Relaxed structures: In2C3N6

A uniaxial stress strained In2C3N6 along [100]. Positive strain is tensile. The atoms and the rest of the lattice relaxed, so that the only stress is the imposed one.

In2C3N6 (C2/m), relaxed in r2SCAN+D4:
{"group": "C2/m", "cell": {"a": 13.553, "b": 3.602, "c": 5.172, "beta": 90.25}, "sites": [["C", "2a", 0, 0, 0], ["C", "4i", 0.1717, 0.5, 0.1111], ["In", "4i", 0.1356, 0, 0.5702], ["N", "4i", 0.006, 0, 0.2362], ["N", "4i", 0.1609, 0.5, 0.8831], ["N", "4i", 0.1878, 0.5, 0.3522]]}

In2C3N6 (C2/m), -3% uniaxial strain along [100], relaxed in HSE06:
{"group": "C2/m", "cell": {"a": 13.083, "b": 3.754, "c": 5.211, "beta": 91.14}, "sites": [["C", "2a", 0, 0, 0], ["C", "4i", 0.1727, 0.5, 0.8857], ["In", "4i", 0.138, 0, 0.441], ["N", "4i", 0.0049, 0, 0.7665], ["N", "4i", 0.1616, 0.5, 0.1089], ["N", "4i", 0.188, 0.5, 0.6441]]}

In2C3N6 (C2/m), -3% uniaxial strain along [100], relaxed in PBEsol:
{"group": "C2/m", "cell": {"a": 13.013, "b": 3.72, "c": 5.211, "beta": 90.56}, "sites": [["C", "2a", 0, 0, 0], ["C", "4i", 0.1725, 0.5, 0.8895], ["In", "4i", 0.1375, 0, 0.439], ["N", "4i", 0.0067, 0, 0.7648], ["N", "4i", 0.1608, 0.5, 0.1158], ["N", "4i", 0.1884, 0.5, 0.6473]]}

In2C3N6 (C2/m), -3% uniaxial strain along [100], relaxed in r2SCAN:
{"group": "C2/m", "cell": {"a": 13.192, "b": 3.705, "c": 5.192, "beta": 90.05}, "sites": [["C", "2a", 0, 0, 0], ["C", "4i", 0.1722, 0.5, 0.1106], ["In", "4i", 0.137, 0, 0.5644], ["N", "4i", 0.0067, 0, 0.2351], ["N", "4i", 0.1607, 0.5, 0.8842], ["N", "4i", 0.1883, 0.5, 0.3521]]}

In2C3N6 (C2/m), -3% uniaxial strain along [100], relaxed in r2SCAN+D4:
{"group": "C2/m", "cell": {"a": 13.143, "b": 3.689, "c": 5.185, "beta": 90.05}, "sites": [["C", "2a", 0, 0, 0], ["C", "4i", 0.1721, 0.5, 0.1101], ["In", "4i", 0.1369, 0, 0.564], ["N", "4i", 0.007, 0, 0.2352], ["N", "4i", 0.1607, 0.5, 0.8836], ["N", "4i", 0.1883, 0.5, 0.3518]]}

In2C3N6 (C2/m), -1.5% uniaxial strain along [100], relaxed in HSE06:
{"group": "C2/m", "cell": {"a": 13.287, "b": 3.704, "c": 5.206, "beta": 91.11}, "sites": [["C", "2a", 0, 0, 0], ["C", "4i", 0.1724, 0.5, 0.8849], ["In", "4i", 0.1376, 0, 0.4358], ["N", "4i", 0.0043, 0, 0.7661], ["N", "4i", 0.1616, 0.5, 0.1087], ["N", "4i", 0.1878, 0.5, 0.6438]]}

In2C3N6 (C2/m), -1.5% uniaxial strain along [100], relaxed in PBEsol:
{"group": "C2/m", "cell": {"a": 13.215, "b": 3.672, "c": 5.204, "beta": 90.42}, "sites": [["C", "2a", 0, 0, 0], ["C", "4i", 0.1722, 0.5, 0.8889], ["In", "4i", 0.137, 0, 0.4348], ["N", "4i", 0.0063, 0, 0.7643], ["N", "4i", 0.1609, 0.5, 0.1159], ["N", "4i", 0.1884, 0.5, 0.6471]]}

In2C3N6 (C2/m), -1.5% uniaxial strain along [100], relaxed in r2SCAN:
{"group": "C2/m", "cell": {"a": 13.398, "b": 3.66, "c": 5.184, "beta": 90.19}, "sites": [["C", "2a", 0, 0, 0], ["C", "4i", 0.172, 0.5, 0.1109], ["In", "4i", 0.1364, 0, 0.5679], ["N", "4i", 0.0063, 0, 0.2356], ["N", "4i", 0.1607, 0.5, 0.8838], ["N", "4i", 0.1882, 0.5, 0.3522]]}

In2C3N6 (C2/m), -1.5% uniaxial strain along [100], relaxed in r2SCAN+D4:
{"group": "C2/m", "cell": {"a": 13.347, "b": 3.644, "c": 5.178, "beta": 90.19}, "sites": [["C", "2a", 0, 0, 0], ["C", "4i", 0.1719, 0.5, 0.1105], ["In", "4i", 0.1363, 0, 0.5674], ["N", "4i", 0.0065, 0, 0.2357], ["N", "4i", 0.1607, 0.5, 0.8833], ["N", "4i", 0.1882, 0.5, 0.3519]]}

In2C3N6 (C2/m), +1.5% uniaxial strain along [100], relaxed in HSE06:
{"group": "C2/m", "cell": {"a": 13.688, "b": 3.619, "c": 5.203, "beta": 91.41}, "sites": [["C", "2a", 0, 0, 0], ["C", "4i", 0.1717, 0.5, 0.8823], ["In", "4i", 0.1369, 0, 0.4263], ["N", "4i", 0.0028, 0, 0.7657], ["N", "4i", 0.1622, 0.5, 0.107], ["N", "4i", 0.1866, 0.5, 0.6422]]}

In2C3N6 (C2/m), +1.5% uniaxial strain along [100], relaxed in PBEsol:
{"group": "C2/m", "cell": {"a": 13.613, "b": 3.592, "c": 5.194, "beta": 90.37}, "sites": [["C", "2a", 0, 0, 0], ["C", "4i", 0.1717, 0.5, 0.8874], ["In", "4i", 0.1358, 0, 0.4282], ["N", "4i", 0.0052, 0, 0.7635], ["N", "4i", 0.1611, 0.5, 0.1156], ["N", "4i", 0.1879, 0.5, 0.6462]]}

In2C3N6 (C2/m), +1.5% uniaxial strain along [100], relaxed in r2SCAN:
{"group": "C2/m", "cell": {"a": 13.801, "b": 3.582, "c": 5.174, "beta": 90.18}, "sites": [["C", "2a", 0, 0, 0], ["C", "4i", 0.1714, 0.5, 0.1122], ["In", "4i", 0.1349, 0, 0.5731], ["N", "4i", 0.0051, 0, 0.2363], ["N", "4i", 0.1612, 0.5, 0.8839], ["N", "4i", 0.187, 0.5, 0.3531]]}

In2C3N6 (C2/m), +1.5% uniaxial strain along [100], relaxed in r2SCAN+D4:
{"group": "C2/m", "cell": {"a": 13.75, "b": 3.566, "c": 5.167, "beta": 90.28}, "sites": [["C", "2a", 0, 0, 0], ["C", "4i", 0.1715, 0.5, 0.1116], ["In", "4i", 0.1348, 0, 0.5725], ["N", "4i", 0.0055, 0, 0.2365], ["N", "4i", 0.1611, 0.5, 0.883], ["N", "4i", 0.1872, 0.5, 0.3526]]}

In2C3N6 (C2/m), +3% uniaxial strain along [100], relaxed in HSE06:
{"group": "C2/m", "cell": {"a": 13.889, "b": 3.583, "c": 5.206, "beta": 91.73}, "sites": [["C", "2a", 0, 0, 0], ["C", "4i", 0.1713, 0.5, 0.8804], ["In", "4i", 0.1367, 0, 0.4215], ["N", "4i", 0.0017, 0, 0.7658], ["N", "4i", 0.1627, 0.5, 0.1054], ["N", "4i", 0.1858, 0.5, 0.6409]]}

In2C3N6 (C2/m), +3% uniaxial strain along [100], relaxed in PBEsol:
{"group": "C2/m", "cell": {"a": 13.813, "b": 3.556, "c": 5.191, "beta": 90.48}, "sites": [["C", "2a", 0, 0, 0], ["C", "4i", 0.1714, 0.5, 0.8863], ["In", "4i", 0.1352, 0, 0.4252], ["N", "4i", 0.0046, 0, 0.7633], ["N", "4i", 0.1614, 0.5, 0.115], ["N", "4i", 0.1872, 0.5, 0.6454]]}

In2C3N6 (C2/m), +3% uniaxial strain along [100], relaxed in r2SCAN:
{"group": "C2/m", "cell": {"a": 14.004, "b": 3.546, "c": 5.171, "beta": 90.14}, "sites": [["C", "2a", 0, 0, 0], ["C", "4i", 0.171, 0.5, 0.113], ["In", "4i", 0.1338, 0, 0.5752], ["N", "4i", 0.0046, 0, 0.2366], ["N", "4i", 0.1614, 0.5, 0.884], ["N", "4i", 0.186, 0.5, 0.3537]]}

In2C3N6 (C2/m), +3% uniaxial strain along [100], relaxed in r2SCAN+D4:
{"group": "C2/m", "cell": {"a": 13.951, "b": 3.531, "c": 5.162, "beta": 90.29}, "sites": [["C", "2a", 0, 0, 0], ["C", "4i", 0.1711, 0.5, 0.1122], ["In", "4i", 0.1337, 0, 0.5744], ["N", "4i", 0.005, 0, 0.2368], ["N", "4i", 0.1613, 0.5, 0.8829], ["N", "4i", 0.1863, 0.5, 0.3531]]}

In2C3N6 (C2/m), +3% uniaxial strain along [100], other dimensions held, relaxed in HSE06:
{"group": "C2/m", "cell": {"a": 13.894, "b": 3.659, "c": 5.203, "beta": 91.22}, "sites": [["C", "2a", 0, 0, 0], ["C", "4i", 0.1716, 0.5, 0.8808], ["In", "4i", 0.1371, 0, 0.4253], ["N", "4i", 0.0008, 0, 0.7654], ["N", "4i", 0.1627, 0.5, 0.1059], ["N", "4i", 0.186, 0.5, 0.6401]]}

In2C3N6 (C2/m), +3% uniaxial strain along [100], other dimensions held, relaxed in PBEsol:
{"group": "C2/m", "cell": {"a": 13.818, "b": 3.63, "c": 5.198, "beta": 90.34}, "sites": [["C", "2a", 0, 0, 0], ["C", "4i", 0.1718, 0.5, 0.886], ["In", "4i", 0.136, 0, 0.4273], ["N", "4i", 0.0035, 0, 0.7632], ["N", "4i", 0.1615, 0.5, 0.1143], ["N", "4i", 0.1873, 0.5, 0.6444]]}

In2C3N6 (C2/m), +3% uniaxial strain along [100], other dimensions held, relaxed in r2SCAN:
{"group": "C2/m", "cell": {"a": 14.01, "b": 3.619, "c": 5.178, "beta": 90.21}, "sites": [["C", "2a", 0, 0, 0], ["C", "4i", 0.1712, 0.5, 0.1135], ["In", "4i", 0.1347, 0, 0.5739], ["N", "4i", 0.0036, 0, 0.2365], ["N", "4i", 0.1615, 0.5, 0.8849], ["N", "4i", 0.1861, 0.5, 0.3548]]}

In2C3N6 (C2/m), +3% uniaxial strain along [100], other dimensions held, relaxed in r2SCAN+D4:
{"group": "C2/m", "cell": {"a": 13.957, "b": 3.603, "c": 5.172, "beta": 90.26}, "sites": [["C", "2a", 0, 0, 0], ["C", "4i", 0.1713, 0.5, 0.113], ["In", "4i", 0.1347, 0, 0.5733], ["N", "4i", 0.004, 0, 0.2367], ["N", "4i", 0.1615, 0.5, 0.8843], ["N", "4i", 0.1863, 0.5, 0.3544]]}
